Relaxed crystal structures

VAl3 (Pm-3m), relaxed in r2SCAN:
{"group": "Pm-3m", "cell": {"a": 3.921}, "sites": [["V", "1a", 0, 0, 0], ["Al", "3c", 0, 0.5, 0.5]]}

ScMg3 (Pm-3m), relaxed in PBEsol:
{"group": "Pm-3m", "cell": {"a": 4.479}, "sites": [["Sc", "1a", 0, 0, 0], ["Mg", "3c", 0, 0.5, 0.5]]}

MnBe3 (Pm-3m), relaxed in LDA:
{"group": "Pm-3m", "cell": {"a": 3.184}, "sites": [["Mn", "1a", 0, 0, 0], ["Be", "3c", 0, 0.5, 0.5]]}

ScMg3 (Pm-3m), relaxed in LDA:
{"group": "Pm-3m", "cell": {"a": 4.416}, "sites": [["Sc", "1a", 0, 0, 0], ["Mg", "3c", 0, 0.5, 0.5]]}
